Relaxed structures from a DFT study of interstitial Ni inside the layer in free-standing monolayer GaSe

They can include metastable forms and reference structures, such as a clean host or a free molecule. Learned potentials proposed many of the starting structures, and made any amorphous part.

A slab (Ga72NiSe72), relaxed in HSE06:
145
Lattice="22.6561 0 0 -11.328 19.6207 0 0 0 21" pbc="T T F"
Se 9.441 18.528 7.681
Se 3.783 2.182 8.039
Se 15.098 2.182 8.039
Se -1.888 5.443 8.044
Se 9.44 11.98 8.037
Se -7.555 15.26 8.042
Se 3.78 15.26 8.042
Se 0.005 2.171 8.081
Se 7.553 2.177 8.056
Se 11.328 2.177 8.056
Se 18.876 2.171 8.081
Se 1.886 5.443 8.052
Se 5.664 5.448 8.056
Se 9.44 5.447 8.054
Se 13.217 5.448 8.056
Se 16.994 5.443 8.052
Se -3.776 8.715 8.053
Se 0.001 8.715 8.053
Se 3.777 8.717 8.054
Se 7.552 8.717 8.054
Se 11.329 8.717 8.054
Se 15.104 8.717 8.054
Se -5.666 11.989 8.051
Se -1.888 11.988 8.051
Se 1.891 11.989 8.052
Se 5.667 11.991 8.05
Se 13.214 11.991 8.05
Se -3.778 15.26 8.052
Se 0.002 15.26 8.052
Se 7.561 15.258 8.079
Se 11.32 15.258 8.079
Se -9.443 18.536 8.08
Se -5.668 18.529 8.052
Se -1.888 18.53 8.055
Se 1.893 18.529 8.052
Se 5.668 18.536 8.08
Ga 9.44 16.453 9.102
Ga 7.644 19.566 9.101
Ga 11.237 19.566 9.102
Ga 3.785 0.014 9.21
Ga 15.096 0.014 9.21
Ga -1.888 3.273 9.216
Ga 1.907 3.266 9.211
Ga 5.665 3.268 9.207
Ga 9.44 3.268 9.208
Ga 13.216 3.268 9.207
Ga 16.973 3.267 9.211
Ga -3.772 6.533 9.205
Ga -0.003 6.533 9.205
Ga 3.774 6.536 9.207
Ga 7.553 6.538 9.207
Ga 11.328 6.538 9.207
Ga 15.107 6.536 9.207
Ga -5.663 9.808 9.204
Ga -1.888 9.807 9.204
Ga 1.888 9.808 9.204
Ga 5.664 9.811 9.206
Ga 9.44 9.807 9.205
Ga 13.216 9.811 9.206
Ga -7.553 13.083 9.203
Ga -3.776 13.078 9.203
Ga 0.001 13.078 9.203
Ga 3.778 13.083 9.203
Ga 7.562 13.062 9.208
Ga 11.318 13.062 9.208
Ga -9.436 16.346 9.215
Ga -5.669 16.347 9.204
Ga -1.888 16.348 9.205
Ga 1.894 16.347 9.204
Ga 5.66 16.346 9.215
Ga -3.778 19.617 9.208
Ga 0.003 19.617 9.208
Ni 9.44 18.528 10.228
Ga 3.762 0.009 11.66
Ga 15.119 0.009 11.66
Ga 1.891 3.249 11.661
Ga 16.99 3.249 11.661
Ga 5.66 3.265 11.665
Ga 9.44 3.267 11.664
Ga 13.221 3.265 11.665
Ga 20.768 3.265 11.661
Ga -3.771 6.531 11.662
Ga -0.004 6.531 11.662
Ga 3.771 6.532 11.664
Ga 7.552 6.538 11.663
Ga 11.329 6.538 11.663
Ga 15.11 6.532 11.664
Ga -5.664 9.808 11.66
Ga -1.888 9.806 11.66
Ga 1.888 9.808 11.66
Ga 5.666 9.815 11.663
Ga 9.44 9.812 11.663
Ga 13.214 9.815 11.663
Ga -7.556 13.085 11.661
Ga -3.777 13.079 11.659
Ga 0.002 13.079 11.66
Ga 3.78 13.085 11.661
Ga 7.569 13.085 11.658
Ga 11.311 13.085 11.658
Ga -5.672 16.348 11.661
Ga -1.888 16.348 11.66
Ga 1.897 16.348 11.661
Ga 5.667 16.35 11.66
Ga 13.214 16.35 11.66
Ga 9.441 16.585 11.749
Ga 7.759 19.498 11.748
Ga 11.122 19.499 11.749
Ga -3.783 19.616 11.665
Ga 0.008 19.616 11.665
Se -0.009 2.136 12.768
Se 18.89 2.136 12.768
Se 3.776 2.177 12.828
Se 7.551 2.177 12.815
Se 11.33 2.177 12.815
Se 15.105 2.177 12.828
Se -1.888 5.442 12.822
Se 1.881 5.435 12.813
Se 5.663 5.447 12.814
Se 9.44 5.448 12.816
Se 13.218 5.447 12.814
Se 17 5.435 12.813
Se -3.776 8.715 12.811
Se 0.001 8.715 12.811
Se 3.777 8.718 12.812
Se 7.552 8.72 12.814
Se 11.328 8.72 12.814
Se 15.104 8.718 12.812
Se -5.667 11.989 12.81
Se -1.888 11.988 12.811
Se 1.891 11.989 12.81
Se 5.672 12.001 12.811
Se 9.44 11.988 12.825
Se 13.209 12.001 12.811
Se -7.557 15.26 12.82
Se -3.778 15.26 12.811
Se 0.003 15.26 12.811
Se 3.781 15.26 12.82
Se 7.583 15.286 12.767
Se 11.298 15.286 12.767
Se -9.48 18.54 12.768
Se -5.679 18.528 12.813
Se -1.888 18.528 12.812
Se 1.904 18.528 12.813
Se 5.704 18.541 12.768
Se 9.441 18.526 13.319

A slab (Ga72NiSe72, charge -1, net moment 1 μB), relaxed in HSE06:
145
Lattice="22.6561 0 0 -11.328 19.6207 0 0 0 21" pbc="T T F"
Se 0.044 2.173 7.997
Se 15.049 2.178 8.039
Se -1.9 5.541 8.021
Se 16.967 5.499 8.039
Se 5.579 18.495 8.02
Se 9.468 18.496 7.996
Se 3.778 2.165 8.111
Se 7.546 2.171 8.092
Se 11.304 2.177 8.081
Se 18.815 2.218 8.075
Se 1.891 5.43 8.109
Se 5.663 5.442 8.091
Se 9.432 5.449 8.089
Se 13.201 5.459 8.08
Se -3.779 8.743 8.079
Se 0.014 8.734 8.078
Se 3.781 8.716 8.088
Se 7.553 8.72 8.092
Se 11.325 8.728 8.089
Se 15.094 8.743 8.081
Se -5.657 11.992 8.087
Se -1.879 11.991 8.086
Se 1.895 11.987 8.086
Se 5.67 11.989 8.087
Se 9.447 11.996 8.09
Se 13.221 12.001 8.091
Se -7.534 15.244 8.085
Se 3.771 15.242 8.078
Se -3.762 15.252 8.088
Se 0.004 15.253 8.085
Se 7.571 15.268 8.109
Se 11.342 15.267 8.111
Se -9.465 18.545 8.093
Se -5.641 18.524 8.085
Se -1.886 18.524 8.087
Se 1.868 18.523 8.079
Ga -1.756 3.36 9.118
Ga 7.54 19.462 9.116
Ga 15.081 0.008 9.214
Ga 5.651 3.251 9.245
Ga 9.421 3.264 9.24
Ga 13.192 3.27 9.222
Ga 16.927 3.308 9.178
Ga 0.005 6.55 9.226
Ga 3.775 6.531 9.24
Ga 7.542 6.536 9.242
Ga 11.317 6.547 9.237
Ga 15.092 6.562 9.222
Ga 18.861 6.557 9.215
Ga -5.666 9.823 9.237
Ga -1.879 9.812 9.233
Ga 1.897 9.81 9.24
Ga 5.665 9.81 9.24
Ga 9.439 9.821 9.242
Ga 13.212 9.83 9.24
Ga -7.541 13.097 9.242
Ga -3.77 13.08 9.239
Ga 0.007 13.077 9.239
Ga 3.781 13.073 9.24
Ga 7.56 13.086 9.24
Ga 11.338 13.102 9.245
Ga -1.884 16.346 9.239
Ga 1.891 16.343 9.233
Ga 5.659 16.341 9.226
Ga -5.665 16.351 9.227
Ga -9.413 16.452 9.199
Ga -7.627 19.547 9.199
Ga -3.785 19.604 9.242
Ga -0.012 19.617 9.237
Ga 1.862 3.215 9.25
Ga 9.475 16.401 9.25
Ga 21.703 0.549 9.647
Ni 19.621 1.751 10.314
Ga 16.942 3.3 11.629
Ga 15.122 0.006 11.669
Ga -1.714 3.231 11.677
Ga 1.881 3.233 11.718
Ga 5.668 3.26 11.697
Ga 9.433 3.264 11.695
Ga 13.206 3.266 11.678
Ga -0.003 6.531 11.682
Ga 3.781 6.535 11.694
Ga 7.548 6.536 11.698
Ga 11.324 6.543 11.691
Ga 18.883 6.523 11.669
Ga 15.103 6.551 11.678
Ga -5.658 9.808 11.692
Ga -1.878 9.803 11.689
Ga 1.894 9.805 11.695
Ga 5.665 9.81 11.696
Ga 9.441 9.816 11.698
Ga 13.218 9.82 11.695
Ga -7.538 13.079 11.697
Ga -3.767 13.075 11.695
Ga 0.009 13.076 11.695
Ga 3.784 13.078 11.695
Ga 7.559 13.079 11.694
Ga 11.339 13.082 11.697
Ga -9.409 16.344 11.657
Ga -5.654 16.345 11.687
Ga -1.879 16.346 11.695
Ga 1.899 16.346 11.689
Ga 5.671 16.358 11.682
Ga 9.469 16.375 11.718
Ga 7.675 19.489 11.676
Ga -7.531 19.598 11.657
Ga -3.768 19.61 11.697
Ga 0.006 19.617 11.692
Ga -11.293 19.6 11.801
Se 18.854 2.196 12.696
Se 3.798 2.16 12.844
Se 11.327 2.179 12.843
Se 15.092 2.181 12.826
Se -1.888 5.436 12.819
Se 1.891 5.449 12.831
Se 9.441 5.449 12.846
Se 13.217 5.45 12.83
Se 16.985 5.461 12.827
Se -3.767 8.705 12.83
Se 0.006 8.714 12.842
Se 3.781 8.718 12.849
Se 7.554 8.719 12.848
Se 11.33 8.721 12.846
Se 15.105 8.722 12.843
Se -1.877 11.982 12.845
Se 1.896 11.986 12.848
Se 5.669 11.988 12.849
Se -3.761 15.252 12.847
Se 0.013 15.256 12.845
Se 3.785 15.259 12.842
Se 7.555 15.258 12.831
Se 11.356 15.252 12.843
Se 1.907 18.531 12.829
Se 5.677 18.538 12.818
Se 7.559 2.173 12.855
Se 5.667 5.446 12.853
Se -5.649 11.98 12.851
Se 9.445 11.99 12.853
Se 13.226 11.988 12.855
Se -7.53 15.248 12.852
Se -9.374 18.493 12.882
Se -5.642 18.518 12.852
Se -1.871 18.524 12.851
Se 0.059 2.194 13.003
Se 9.457 18.472 13.004

A slab (Ga72NiSe72, charge -1, net moment 1 μB), relaxed in HSE06:
145
Lattice="22.6561 0 0 -11.328 19.6207 0 0 0 21" pbc="T T F"
Se -0.004 2.186 8.104
Se 3.773 2.178 8.126
Se 7.552 2.18 8.122
Se 11.328 2.18 8.121
Se 15.108 2.178 8.124
Se 18.886 2.186 8.102
Se -1.887 5.449 8.124
Se 5.664 5.45 8.122
Se 13.216 5.45 8.121
Se 1.889 5.451 8.12
Se 9.44 5.45 8.122
Se 16.991 5.451 8.119
Se -3.776 8.721 8.12
Se 0 8.721 8.12
Se 3.776 8.72 8.121
Se 7.553 8.721 8.122
Se 11.328 8.721 8.122
Se 15.104 8.721 8.121
Se -5.664 11.991 8.121
Se -1.888 11.991 8.122
Se 1.888 11.99 8.121
Se 5.664 11.989 8.122
Se 9.44 11.994 8.126
Se 13.216 11.99 8.122
Se -7.553 15.261 8.128
Se -3.776 15.26 8.122
Se 0 15.26 8.121
Se 3.778 15.261 8.125
Se 7.545 15.262 8.105
Se 11.336 15.262 8.107
Se -9.437 18.523 8.105
Se -5.663 18.531 8.122
Se -1.889 18.53 8.122
Se 1.887 18.531 8.121
Se 5.663 18.524 8.105
Se 9.44 18.531 8.083
Ga 0.039 0.023 9.267
Ga 7.552 0 9.274
Ga 11.328 0 9.273
Ga 18.842 0.025 9.266
Ga 1.88 3.268 9.271
Ga 5.663 3.27 9.274
Ga 9.44 3.27 9.274
Ga 13.217 3.27 9.273
Ga 17.001 3.268 9.27
Ga 20.769 3.263 9.27
Ga -3.777 6.541 9.271
Ga 0.002 6.541 9.272
Ga 3.776 6.54 9.273
Ga 7.552 6.54 9.274
Ga 11.328 6.541 9.274
Ga 15.104 6.541 9.272
Ga -5.664 9.811 9.273
Ga -1.888 9.81 9.273
Ga 1.888 9.81 9.273
Ga 5.664 9.81 9.274
Ga 9.44 9.811 9.274
Ga 13.216 9.811 9.274
Ga -7.552 13.079 9.275
Ga -3.776 13.08 9.274
Ga 0 13.08 9.274
Ga 3.776 13.079 9.273
Ga 7.55 13.088 9.273
Ga 11.33 13.088 9.273
Ga 9.439 16.306 9.268
Ga -5.663 16.352 9.275
Ga -1.888 16.35 9.274
Ga 1.887 16.351 9.273
Ga 5.67 16.354 9.272
Ga 13.21 16.355 9.274
Ga -7.558 19.615 9.272
Ga 3.782 19.615 9.271
Ni 9.442 18.53 10.5
Ga 0.04 0.023 11.733
Ga 7.552 0 11.733
Ga 11.328 0 11.732
Ga 18.843 0.021 11.732
Ga 1.88 3.268 11.731
Ga 5.663 3.269 11.732
Ga 9.44 3.27 11.733
Ga 13.218 3.27 11.731
Ga 17.001 3.267 11.73
Ga 20.768 3.263 11.728
Ga -3.777 6.541 11.729
Ga 0.001 6.541 11.73
Ga 3.776 6.54 11.732
Ga 7.552 6.54 11.733
Ga 11.328 6.54 11.732
Ga 15.105 6.54 11.731
Ga -5.664 9.81 11.732
Ga -1.888 9.81 11.731
Ga 1.888 9.81 11.732
Ga 5.664 9.811 11.733
Ga 9.44 9.811 11.733
Ga 13.217 9.81 11.732
Ga -7.552 13.079 11.733
Ga -3.776 13.08 11.733
Ga 0 13.08 11.732
Ga 3.776 13.078 11.731
Ga 7.55 13.089 11.733
Ga 11.331 13.088 11.733
Ga 9.442 16.306 11.734
Ga -5.663 16.352 11.733
Ga -1.888 16.35 11.733
Ga 1.887 16.351 11.731
Ga 5.67 16.354 11.73
Ga 13.21 16.354 11.731
Ga -7.558 19.615 11.732
Ga 3.782 19.615 11.731
Se -0.005 2.185 12.896
Se 3.772 2.178 12.879
Se 7.552 2.18 12.885
Se 11.33 2.18 12.883
Se 15.108 2.178 12.877
Se 18.886 2.185 12.895
Se -1.888 5.448 12.876
Se 5.664 5.45 12.885
Se 13.217 5.45 12.883
Se 16.992 5.45 12.881
Se 1.888 5.45 12.882
Se 9.44 5.45 12.885
Se -3.776 8.72 12.883
Se 0 8.72 12.884
Se 3.775 8.72 12.884
Se 7.552 8.721 12.885
Se 11.328 8.721 12.884
Se 15.105 8.72 12.884
Se -5.663 11.99 12.885
Se -1.888 11.99 12.884
Se 1.888 11.99 12.884
Se 5.664 11.99 12.884
Se 9.441 11.995 12.88
Se 13.216 11.989 12.885
Se -7.554 15.262 12.88
Se -3.776 15.26 12.885
Se 0 15.26 12.884
Se 3.778 15.261 12.878
Se 7.545 15.263 12.897
Se 11.335 15.262 12.899
Se -9.439 18.524 12.898
Se -5.664 18.531 12.885
Se -1.888 18.53 12.884
Se 1.888 18.531 12.883
Se 5.662 18.524 12.896
Se 9.441 18.531 12.917

A slab (Ga72NiSe72, charge -2), relaxed in HSE06:
145
Lattice="22.6561 0 0 -11.328 19.6207 0 0 0 21" pbc="T T F"
Se 7.386 15.185 7.368
Se 11.496 15.184 7.368
Se 1.873 5.428 7.648
Se 5.656 5.437 7.642
Se 9.44 5.437 7.634
Se 13.225 5.437 7.642
Se 17.007 5.428 7.648
Se -3.768 8.705 7.639
Se -0.007 8.705 7.639
Se 3.756 8.695 7.618
Se 7.544 8.707 7.601
Se 11.337 8.707 7.601
Se 15.125 8.695 7.618
Se 5.626 11.948 7.585
Se 13.255 11.948 7.585
Se -5.645 11.985 7.619
Se -1.888 11.988 7.638
Se 1.87 11.985 7.619
Se 9.44 11.995 7.568
Se -7.527 15.277 7.632
Se -3.769 15.267 7.645
Se -0.007 15.267 7.645
Se 3.751 15.277 7.632
Se 9.44 18.299 7.56
Se -0.016 2.15 7.698
Se 3.767 2.168 7.662
Se 7.547 2.174 7.659
Se 11.333 2.174 7.659
Se 15.114 2.169 7.662
Se 18.897 2.15 7.699
Se -1.888 5.416 7.677
Se -5.682 18.538 7.668
Se -1.888 18.534 7.668
Se 1.907 18.538 7.669
Se -9.499 18.572 7.747
Se 5.724 18.573 7.749
Ga 9.44 9.829 8.727
Ga 7.523 13.132 8.672
Ga 11.358 13.132 8.672
Ga 9.441 15.992 8.67
Ga 1.868 3.247 8.827
Ga 17.013 3.247 8.827
Ga 5.646 3.259 8.806
Ga 9.44 3.263 8.8
Ga 13.234 3.259 8.806
Ga -3.766 6.522 8.807
Ga -0.009 6.522 8.807
Ga 3.756 6.526 8.787
Ga 7.548 6.542 8.773
Ga 11.333 6.542 8.773
Ga 15.125 6.526 8.787
Ga -5.657 9.805 8.776
Ga -1.888 9.804 8.789
Ga 1.882 9.805 8.776
Ga 5.648 9.8 8.756
Ga 13.233 9.8 8.756
Ga -7.55 13.083 8.752
Ga -3.776 13.082 8.786
Ga 0.001 13.082 8.786
Ga 3.775 13.083 8.752
Ga -5.665 16.348 8.805
Ga -1.888 16.346 8.807
Ga 1.89 16.349 8.805
Ga 5.718 16.322 8.757
Ga 13.163 16.322 8.757
Ga -7.581 19.617 8.845
Ga -3.791 19.614 8.815
Ga 0.015 19.614 8.815
Ga 3.806 19.618 8.845
Ga 20.768 3.227 8.883
Ga 7.692 19.582 8.906
Ga 11.191 19.582 8.905
Ni 9.443 18.682 10.07
Ga 7.576 13.191 11.133
Ga 11.305 13.191 11.133
Ga 9.441 16.567 11.104
Ga 3.764 6.546 11.242
Ga 15.117 6.546 11.242
Ga 7.55 6.552 11.229
Ga 11.331 6.552 11.229
Ga -5.665 9.815 11.233
Ga -1.888 9.812 11.245
Ga 1.89 9.815 11.233
Ga 5.668 9.832 11.209
Ga 9.44 9.841 11.179
Ga 13.213 9.832 11.209
Ga -3.782 13.085 11.243
Ga 0.007 13.085 11.243
Ga 3.79 13.087 11.208
Ga 15.091 13.087 11.208
Ga 5.735 16.349 11.224
Ga 13.146 16.348 11.224
Ga 20.768 3.21 11.342
Ga 1.841 3.251 11.28
Ga 5.642 3.261 11.262
Ga 9.44 3.267 11.255
Ga 13.238 3.261 11.262
Ga 17.04 3.252 11.28
Ga -3.768 6.533 11.264
Ga -0.008 6.533 11.264
Ga -1.888 16.346 11.263
Ga -5.683 16.352 11.258
Ga 1.908 16.352 11.258
Ga -7.621 19.618 11.295
Ga -3.797 19.612 11.271
Ga 0.021 19.612 11.271
Ga 3.845 19.618 11.295
Ga 7.961 19.375 11.74
Ga 10.92 19.374 11.742
Se 5.697 12.016 12.322
Se 9.44 12.032 12.272
Se 13.184 12.016 12.322
Se 3.767 2.19 12.429
Se 7.55 2.183 12.408
Se 11.33 2.183 12.408
Se 15.113 2.191 12.429
Se -1.888 5.468 12.421
Se 1.896 5.468 12.405
Se 5.666 5.462 12.387
Se 9.44 5.461 12.384
Se 13.214 5.462 12.387
Se 16.984 5.468 12.406
Se -3.78 8.734 12.393
Se 0.005 8.734 12.393
Se 3.787 8.737 12.378
Se 7.563 8.741 12.355
Se 11.318 8.741 12.355
Se 15.094 8.737 12.378
Se -5.675 11.995 12.377
Se -1.888 11.997 12.39
Se 1.9 11.995 12.377
Se -7.576 15.251 12.364
Se -3.781 15.257 12.405
Se 0.006 15.258 12.405
Se 3.801 15.251 12.364
Se 7.619 15.296 12.351
Se 11.262 15.296 12.351
Se -9.469 18.483 12.433
Se -5.684 18.527 12.42
Se -1.888 18.529 12.41
Se 1.908 18.527 12.42
Se 5.693 18.483 12.432
Se 0.024 2.205 12.477
Se 18.856 2.205 12.476
Se 9.44 19.024 13.632

A slab (Ga72NiSe72, charge +2), relaxed in rev-vdW-DF2:
145
Lattice="22.7553 0 0 -11.3777 19.7067 0 0 0 21" pbc="T T F"
Se 0.018 2.215 8.148
Se 3.814 2.202 8.068
Se 7.591 2.191 8.085
Se 11.373 2.191 8.086
Se 15.149 2.201 8.068
Se 18.946 2.216 8.146
Se -1.896 5.486 8.073
Se 1.901 5.486 8.075
Se 5.693 5.478 8.085
Se 9.481 5.474 8.083
Se 13.27 5.477 8.086
Se 17.062 5.486 8.075
Se -3.793 8.758 8.09
Se 0 8.758 8.09
Se 3.793 8.757 8.089
Se 7.584 8.752 8.085
Se 11.379 8.752 8.085
Se 15.17 8.757 8.089
Se -5.69 12.043 8.09
Se -1.896 12.042 8.085
Se 1.897 12.043 8.09
Se 5.68 12.032 8.074
Se 9.482 12.017 8.067
Se 13.282 12.032 8.075
Se -7.576 15.321 8.073
Se -3.793 15.327 8.09
Se 0 15.327 8.09
Se 3.782 15.321 8.073
Se 7.57 15.298 8.147
Se 11.391 15.299 8.148
Se -9.451 18.614 8.149
Se -5.676 18.61 8.075
Se -1.896 18.612 8.089
Se 1.884 18.609 8.076
Se 5.658 18.613 8.147
Se 9.482 18.611 8.101
Ga 0.055 0.032 9.222
Ga 18.908 0.032 9.22
Ga 9.48 16.356 9.221
Ga 3.869 0.042 9.274
Ga 7.595 0.008 9.269
Ga 11.368 0.007 9.269
Ga 15.095 0.041 9.275
Ga -1.896 3.34 9.278
Ga 1.971 3.33 9.274
Ga 5.713 3.298 9.269
Ga 9.482 3.291 9.27
Ga 13.251 3.298 9.27
Ga 16.993 3.33 9.274
Ga 0.008 6.577 9.27
Ga 3.804 6.573 9.269
Ga 7.591 6.565 9.27
Ga 11.372 6.565 9.27
Ga 15.158 6.573 9.27
Ga 18.955 6.577 9.27
Ga 5.69 9.84 9.269
Ga 9.482 9.825 9.269
Ga 13.272 9.84 9.269
Ga -1.897 9.857 9.271
Ga 1.898 9.852 9.27
Ga 17.065 9.852 9.27
Ga 7.583 13.049 9.273
Ga -3.789 13.135 9.27
Ga -0.004 13.135 9.271
Ga 3.789 13.126 9.27
Ga 11.38 13.05 9.274
Ga 15.174 13.126 9.269
Ga -9.434 16.394 9.279
Ga -5.678 16.424 9.269
Ga -1.897 16.424 9.27
Ga 1.885 16.424 9.27
Ga 5.64 16.394 9.278
Ni 9.482 18.608 10.504
Ga 3.869 0.042 11.727
Ga 7.596 0.008 11.73
Ga 11.368 0.007 11.731
Ga 15.096 0.04 11.727
Ga -1.897 3.338 11.723
Ga 1.971 3.329 11.727
Ga 5.713 3.298 11.73
Ga 9.482 3.291 11.729
Ga 13.251 3.298 11.731
Ga 16.994 3.328 11.727
Ga 0.007 6.577 11.731
Ga 3.804 6.574 11.731
Ga 7.592 6.565 11.729
Ga 11.372 6.565 11.73
Ga 15.159 6.573 11.731
Ga 18.955 6.577 11.731
Ga 5.69 9.84 11.731
Ga 9.482 9.826 11.731
Ga 13.273 9.84 11.731
Ga -1.896 9.857 11.729
Ga 1.898 9.852 11.73
Ga 17.065 9.852 11.73
Ga -3.789 13.135 11.729
Ga -0.004 13.135 11.729
Ga 3.789 13.126 11.731
Ga 7.583 13.051 11.726
Ga 11.38 13.051 11.727
Ga 15.174 13.126 11.73
Ga -9.434 16.395 11.724
Ga -5.678 16.424 11.73
Ga -1.897 16.424 11.729
Ga 1.885 16.424 11.731
Ga 5.641 16.395 11.724
Ga 0.053 0.03 11.782
Ga 18.908 0.028 11.778
Ga 9.482 16.36 11.78
Se 0.018 2.216 12.853
Se 3.815 2.202 12.933
Se 7.591 2.191 12.914
Se 11.372 2.191 12.914
Se 15.149 2.201 12.933
Se 18.946 2.213 12.853
Se -1.897 5.485 12.927
Se 1.901 5.486 12.925
Se 5.693 5.478 12.914
Se 9.482 5.474 12.916
Se 13.27 5.478 12.915
Se 17.062 5.486 12.925
Se -3.793 8.758 12.91
Se 0 8.758 12.91
Se 3.793 8.758 12.91
Se 7.584 8.752 12.914
Se 11.379 8.752 12.914
Se 15.17 8.758 12.911
Se -5.689 12.043 12.91
Se -1.897 12.042 12.914
Se 1.896 12.042 12.91
Se 5.681 12.032 12.925
Se 9.481 12.018 12.933
Se 13.282 12.032 12.925
Se -7.575 15.321 12.926
Se -3.793 15.327 12.909
Se 0 15.327 12.91
Se 3.782 15.32 12.927
Se 7.572 15.298 12.852
Se 11.392 15.299 12.854
Se -9.45 18.614 12.853
Se -5.675 18.61 12.925
Se -1.896 18.612 12.91
Se 1.883 18.609 12.925
Se 5.658 18.613 12.855
Se 9.481 18.611 12.907

A slab (Ga72NiSe72, charge +1, net moment 1 μB), relaxed in rev-vdW-DF2:
145
Lattice="22.7553 0 0 -11.3777 19.7067 0 0 0 21" pbc="T T F"
Se 9.482 18.612 8.026
Se 0.007 2.2 8.119
Se 3.803 2.196 8.086
Se 7.588 2.191 8.094
Se 11.375 2.191 8.095
Se 15.16 2.196 8.087
Se 18.956 2.2 8.12
Se -1.896 5.476 8.092
Se 1.898 5.479 8.09
Se 5.691 5.476 8.094
Se 9.481 5.474 8.093
Se 13.272 5.476 8.095
Se 17.064 5.479 8.091
Se -3.793 8.758 8.096
Se 0 8.758 8.096
Se 3.793 8.758 8.095
Se 7.585 8.756 8.094
Se 11.378 8.755 8.094
Se 15.17 8.758 8.095
Se -5.689 12.043 8.095
Se -1.896 12.043 8.093
Se 1.897 12.043 8.095
Se 5.685 12.038 8.09
Se 9.481 12.031 8.085
Se 13.277 12.038 8.089
Se -7.583 15.326 8.089
Se -3.793 15.328 8.094
Se 0.001 15.328 8.095
Se 3.79 15.326 8.09
Se 7.58 15.316 8.119
Se 11.383 15.316 8.118
Se -9.47 18.614 8.118
Se -5.683 18.612 8.089
Se -1.896 18.612 8.094
Se 1.891 18.611 8.091
Se 5.677 18.614 8.12
Ga 0.027 0.016 9.235
Ga 18.937 0.016 9.236
Ga 9.481 16.391 9.235
Ga 3.828 0.02 9.276
Ga 7.591 0.004 9.275
Ga 11.372 0.004 9.276
Ga 15.135 0.02 9.278
Ga -1.896 3.307 9.281
Ga 1.931 3.305 9.278
Ga 5.701 3.292 9.275
Ga 9.482 3.288 9.276
Ga 13.262 3.292 9.277
Ga 17.032 3.305 9.279
Ga -3.796 6.574 9.277
Ga 0.004 6.574 9.276
Ga 3.799 6.572 9.276
Ga 7.588 6.567 9.276
Ga 11.374 6.567 9.277
Ga 15.164 6.572 9.277
Ga 5.689 9.846 9.275
Ga 9.481 9.839 9.275
Ga 13.273 9.846 9.275
Ga -5.69 9.853 9.276
Ga -1.896 9.855 9.276
Ga 1.897 9.853 9.276
Ga -7.583 13.132 9.275
Ga -3.791 13.137 9.275
Ga -0.002 13.137 9.275
Ga 3.791 13.133 9.275
Ga 7.585 13.097 9.277
Ga 11.378 13.097 9.276
Ga -9.462 16.411 9.279
Ga -5.683 16.423 9.274
Ga -1.896 16.423 9.275
Ga 1.891 16.423 9.276
Ga 5.669 16.411 9.28
Ni 9.481 18.612 10.5
Ga 3.828 0.02 11.732
Ga 7.59 0.004 11.734
Ga 11.372 0.004 11.735
Ga 15.135 0.02 11.733
Ga -1.896 3.307 11.729
Ga 1.931 3.305 11.733
Ga 5.701 3.291 11.735
Ga 9.481 3.288 11.735
Ga 13.262 3.291 11.737
Ga 17.031 3.304 11.734
Ga -3.796 6.573 11.736
Ga 0.003 6.573 11.736
Ga 3.799 6.572 11.735
Ga 7.588 6.567 11.735
Ga 11.374 6.567 11.735
Ga 15.164 6.572 11.736
Ga 5.689 9.847 11.735
Ga 9.481 9.84 11.735
Ga 13.273 9.847 11.735
Ga -5.69 9.853 11.734
Ga -1.896 9.855 11.734
Ga 1.897 9.853 11.734
Ga -7.583 13.133 11.734
Ga -3.791 13.137 11.733
Ga -0.002 13.137 11.734
Ga 3.791 13.133 11.735
Ga 7.585 13.097 11.732
Ga 11.378 13.097 11.731
Ga -9.461 16.411 11.727
Ga -5.683 16.423 11.734
Ga -1.896 16.423 11.734
Ga 1.891 16.423 11.735
Ga 5.669 16.41 11.728
Ga 0.028 0.016 11.767
Ga 18.935 0.016 11.768
Ga 9.482 16.39 11.767
Se 0.007 2.198 12.889
Se 3.803 2.195 12.925
Se 7.588 2.191 12.917
Se 11.375 2.19 12.917
Se 15.16 2.195 12.926
Se 18.956 2.198 12.889
Se -1.896 5.476 12.921
Se 1.898 5.478 12.921
Se 5.691 5.476 12.917
Se 9.481 5.474 12.918
Se 13.271 5.476 12.918
Se 17.064 5.478 12.922
Se -3.793 8.758 12.915
Se 0 8.758 12.915
Se 3.793 8.758 12.916
Se 7.585 8.756 12.916
Se 11.378 8.756 12.917
Se 15.17 8.759 12.916
Se -5.689 12.044 12.914
Se -1.896 12.043 12.916
Se 1.897 12.043 12.914
Se 5.686 12.039 12.92
Se 9.482 12.032 12.924
Se 13.277 12.039 12.92
Se -7.583 15.327 12.919
Se -3.793 15.328 12.914
Se 0 15.328 12.914
Se 3.791 15.326 12.921
Se 7.581 15.317 12.887
Se 11.382 15.317 12.887
Se -9.47 18.613 12.888
Se -5.684 18.611 12.919
Se -1.897 18.612 12.915
Se 1.891 18.611 12.92
Se 5.678 18.613 12.889
Se 9.482 18.612 12.974
